Relaxed surfaces of ZnO (F-43m)

Miller indices refer to the conventional cell with roughly a = 4.6 Å. A slab's termination, or an adsorbate's site, needn't be the most stable one. Unless it was free, the lattice is the bulk crystal's, which may come from another functional.

A (110) slab with O added as an adsorbate (11 O and 10 Zn atoms), relaxed in RPBE with the first 12 atoms held:
21
Lattice="3.3033 4.6716 0 -3.3033 4.6716 0 0 0 20.5466" pbc="T T F"
O -1.652 5.761 5.726
O 1.652 5.761 5.726
Zn 0 0.201 5.956
Zn 0 4.872 5.956
Zn -1.652 6.973 7.329
Zn 1.652 6.973 7.329
O 0 3.452 7.364
O 0 8.123 7.364
Zn 0 4.637 9.023
O -1.652 5.803 9.023
O 1.652 5.803 9.023
Zn 0 9.308 9.023
Zn -1.651 6.973 10.646
O -0.024 3.458 10.659
Zn 1.656 6.924 10.739
O 0.031 8.127 10.654
Zn 3.234 4.634 12.265
Zn 0.081 4.653 12.261
O 1.666 5.678 12.302
O -1.592 6.464 12.566
O -1.649 5.006 13.063

A (110) slab with O added as an adsorbate (11 O and 10 Zn atoms, net moment 1.9 μB), relaxed in RPBE with the first 12 atoms held:
21
Lattice="3.3033 4.6716 0 -3.3033 4.6716 0 0 0 20.5466" pbc="T T F"
O -1.652 5.761 5.726
O 1.652 5.761 5.726
Zn 0 0.201 5.956
Zn 0 4.872 5.956
Zn -1.652 6.973 7.329
Zn 1.652 6.973 7.329
O 0 3.452 7.364
O 0 8.123 7.364
Zn 0 4.637 9.023
O -1.652 5.803 9.023
O 1.652 5.803 9.023
Zn 0 9.308 9.023
Zn -1.651 2.378 10.616
O 0.036 3.443 10.646
O -0.034 8.115 10.646
Zn -1.651 6.895 10.805
O -1.65 5.482 12.233
Zn 0.114 4.679 12.334
Zn 3.193 4.679 12.334
O 1.654 5.983 12.252
O 1.653 3.775 13.19

A (110) slab (10 O and 10 Zn atoms), relaxed in RPBE with the first 12 atoms held:
20
Lattice="3.3033 4.6716 0 -3.3033 4.6716 0 0 0 20.5466" pbc="T T F"
O -1.652 5.761 5.726
O 1.652 5.761 5.726
Zn 0 0.201 5.956
Zn 0 4.872 5.956
Zn -1.652 6.973 7.329
Zn 1.652 6.973 7.329
O 0 3.452 7.364
O 0 8.123 7.364
Zn 0 4.637 9.023
O -1.652 5.803 9.023
O 1.652 5.803 9.023
Zn 0 9.308 9.023
O -0.001 3.452 10.683
Zn -1.652 6.973 10.717
Zn 1.651 6.973 10.717
O -0.001 8.124 10.683
Zn -0.001 0.201 12.093
Zn -0.002 4.873 12.093
O -1.653 5.761 12.322
O 1.65 5.761 12.322
